Relaxed structures: bilayer PdTe

The layers stand free in vacuum.

One layer alone (2 Pd and 2 Te atoms), relaxed in r2SCAN+rVV10:
4
Lattice="3.9719 0 0 -1.9859 3.4397 0 0 0 25.92" pbc="T T F"
Te 1.986 1.147 14.277
Pd 0 2.293 15.525
Pd 0 0 16.926
Te 1.986 1.147 18.174
